Relaxed surfaces of Nb5Ga2N4 (P-6m2)

Miller indices refer to the conventional cell with roughly a = 3.0 Å, c = 17.7 Å. A slab's termination, or an adsorbate's site, needn't be the most stable one. Unless it was free, the lattice is the bulk crystal's, which may come from another functional.

A (0001) slab (4 Ga, 8 N and 10 Nb atoms), relaxed in r2SCAN:
22
Lattice="2.9803 0 0 0 5.162 0 0 0 30.2647" pbc="T T F"
Ga 1.407 0.76 7.332
Ga 2.903 3.639 7.384
Nb 2.9 1.778 9.515
Nb 1.412 4.346 9.65
N 2.901 0.077 10.99
N 1.411 2.613 10.967
Nb 1.411 0.916 12.34
Nb 2.901 3.496 12.336
N 2.901 0.055 13.741
N 1.411 2.636 13.738
Nb 2.901 1.776 15.129
Nb 1.411 4.357 15.129
N 2.901 0.054 16.519
N 1.411 2.635 16.52
Nb 1.411 0.916 17.919
Nb 2.901 3.493 17.921
N 2.9 0.063 19.274
N 1.41 2.617 19.293
Nb 1.41 4.366 20.623
Nb 2.9 1.781 20.731
Ga 1.404 2.995 22.94
Ga 1.4 0.521 22.962

A (10-10) slab (8 Ga, 16 N and 20 Nb atoms), relaxed in r2SCAN with the first 18 atoms held:
44
Lattice="2.9803 0 0 0 17.9444 0 0 0 25.104" pbc="T T F"
N 0 1.386 10.831
N 0 4.139 10.831
N 0 13.806 10.831
N 0 16.559 10.831
Nb 1.49 0 11.692
Nb 1.49 5.54 11.692
Nb 1.49 12.405 11.692
Nb 0 2.789 12.552
Ga 0 7.742 12.552
Ga 0 10.202 12.552
Nb 0 15.156 12.552
N 1.49 1.386 13.412
N 1.49 4.139 13.412
N 1.49 13.806 13.412
N 1.49 16.559 13.412
Nb 0 0 14.273
Nb 0 5.54 14.273
Nb 0 12.405 14.273
Nb 0 2.782 7.575
Nb 0 15.162 7.575
N 1.49 4.164 8.193
N 1.49 13.781 8.193
N 1.49 1.391 8.265
N 1.49 16.553 8.265
Nb 0 0 9.062
Nb 0 5.402 9.128
Nb 0 12.542 9.128
Ga 1.49 7.697 9.733
Ga 1.49 10.247 9.733
Nb 1.49 2.776 10.02
Nb 1.49 15.169 10.02
Ga 1.49 7.749 15.065
Ga 1.49 10.196 15.065
Nb 1.49 2.811 15.206
Nb 1.49 15.134 15.206
N 0 1.366 15.995
N 0 16.578 15.995
N 0 4.129 16.062
N 0 13.815 16.062
Nb 1.49 0 16.687
Nb 1.49 5.494 16.702
Nb 1.49 12.45 16.702
Ga 0 7.696 17.53
Ga 0 10.249 17.53

A (10-11) slab (10 Ga, 20 N and 25 Nb atoms), relaxed in r2SCAN with the first 19 atoms held:
55
Lattice="2.9803 0 0 1.4901 18.1291 0 0 0 27.8877" pbc="T T F"
N 1.49 2.994 11.783
Ga 2.98 9.118 11.794
Nb 1.49 16.904 12.045
Nb 2.98 14.021 12.499
Nb 2.98 4.259 12.834
N 1.49 12.563 13.159
Nb 1.49 1.413 13.293
N 1.49 15.288 13.551
Nb 2.98 11.053 13.811
N 1.49 18.031 13.945
Ga 1.49 6.316 13.999
N 2.98 2.627 14.337
Ga 1.49 8.751 14.349
Nb 2.98 16.537 14.6
Nb 1.49 13.654 15.054
Nb 1.49 3.891 15.388
N 2.98 12.195 15.714
Nb 2.98 1.046 15.848
N 2.98 14.92 16.105
Nb 2.98 14.764 7.567
N 1.49 13.312 7.982
Nb 1.49 2.12 8.369
N 1.49 16.032 8.453
Nb 2.98 11.947 8.717
N 2.98 0.655 8.85
Ga 1.49 9.661 9.012
N 2.98 3.366 9.191
Ga 1.49 7.155 9.293
Nb 2.98 17.287 9.445
Nb 1.49 14.406 9.99
Nb 1.49 4.584 10.187
N 2.98 12.925 10.572
Nb 2.98 1.777 10.789
N 2.98 15.677 10.994
Nb 1.49 11.407 11.285
N 1.49 0.261 11.386
Ga 2.98 6.623 11.529
Nb 1.49 10.69 16.341
N 2.98 17.674 16.494
Ga 2.98 5.928 16.616
Ga 2.98 8.376 16.838
N 1.49 2.245 16.9
Nb 1.49 16.18 17.089
Nb 2.98 13.256 17.673
Nb 2.98 3.531 17.928
N 1.49 11.829 18.33
Nb 1.49 0.674 18.466
N 1.49 14.575 18.634
Nb 2.98 10.396 18.766
N 1.49 17.272 19.022
Ga 1.49 5.637 19.171
Ga 1.49 8.151 19.355
N 2.98 1.861 19.5
Nb 2.98 15.829 19.498
Nb 1.49 3.112 20.245

A (20-21) slab (16 Ga, 32 N and 40 Nb atoms), relaxed in r2SCAN with the first 39 atoms held:
88
Lattice="2.9803 0 0 1.4901 35.9815 0 0 0 26.1039" pbc="T T F"
N 2.98 16.146 10.923
Ga 1.49 27.765 10.896
Nb 1.49 5.094 10.991
N 2.98 18.91 11.122
N 2.98 21.656 11.319
Nb 1.49 32.706 11.252
Nb 1.49 11.941 11.483
Nb 2.98 2.288 11.652
Nb 1.49 17.466 11.881
Ga 2.98 7.229 12.007
N 2.98 31.298 12.013
Ga 2.98 9.682 12.183
N 2.98 34.044 12.21
Nb 1.49 22.992 12.278
N 1.49 0.827 12.409
Nb 2.98 14.623 12.539
N 1.49 3.573 12.607
Nb 1.49 29.839 12.77
Nb 2.98 20.186 12.939
Nb 1.49 35.364 13.168
N 1.49 13.215 13.3
Ga 2.98 25.127 13.294
N 1.49 15.961 13.497
Ga 2.98 27.58 13.471
Nb 2.98 4.908 13.565
N 1.49 18.725 13.696
Nb 2.98 32.521 13.826
N 1.49 21.471 13.894
Nb 2.98 11.756 14.058
Nb 1.49 2.103 14.226
Nb 2.98 17.281 14.455
Ga 1.49 7.044 14.581
N 1.49 31.113 14.587
Ga 1.49 9.497 14.758
N 1.49 33.859 14.785
Nb 2.98 22.807 14.852
N 2.98 0.641 14.983
Nb 1.49 14.438 15.113
N 2.98 3.387 15.181
Nb 2.98 15.019 7.56
Nb 2.98 20.545 7.974
N 1.49 13.6 8.07
N 1.49 16.343 8.359
N 1.49 19.109 8.562
N 1.49 21.877 8.689
Nb 2.98 32.862 8.839
Nb 2.98 12.29 8.9
Nb 1.49 2.488 9.25
Ga 1.49 10.016 9.348
Nb 2.98 17.667 9.259
N 1.49 31.427 9.362
N 1.49 34.217 9.63
Ga 1.49 7.498 9.687
Nb 2.98 23.041 9.712
N 2.98 1.038 9.826
N 2.98 3.779 10.03
Nb 1.49 14.83 10.007
Nb 2.98 30.138 10.243
Nb 1.49 20.357 10.412
Ga 1.49 25.268 10.503
Nb 2.98 35.552 10.535
N 2.98 13.4 10.687
Nb 2.98 29.661 15.322
Nb 1.49 20.017 15.586
Nb 2.98 35.181 15.678
Ga 1.49 24.955 15.799
N 2.98 13.059 15.903
Ga 1.49 27.398 15.978
Nb 1.49 4.744 16.135
N 2.98 15.805 16.053
N 2.98 18.52 16.271
Nb 1.49 11.67 16.49
N 2.98 21.272 16.535
Nb 1.49 32.306 16.471
Nb 2.98 1.921 16.858
Nb 1.49 17.106 16.858
Ga 2.98 6.937 17.207
Ga 2.98 9.469 17.241
N 2.98 30.929 17.225
Nb 1.49 22.587 17.272
N 2.98 33.693 17.337
N 1.49 0.433 17.527
N 1.49 3.181 17.795
Nb 1.49 29.521 17.755
Nb 1.49 35.008 18.106
Ga 2.98 24.724 18.254
Ga 2.98 27.27 18.441
Nb 2.98 4.481 18.464
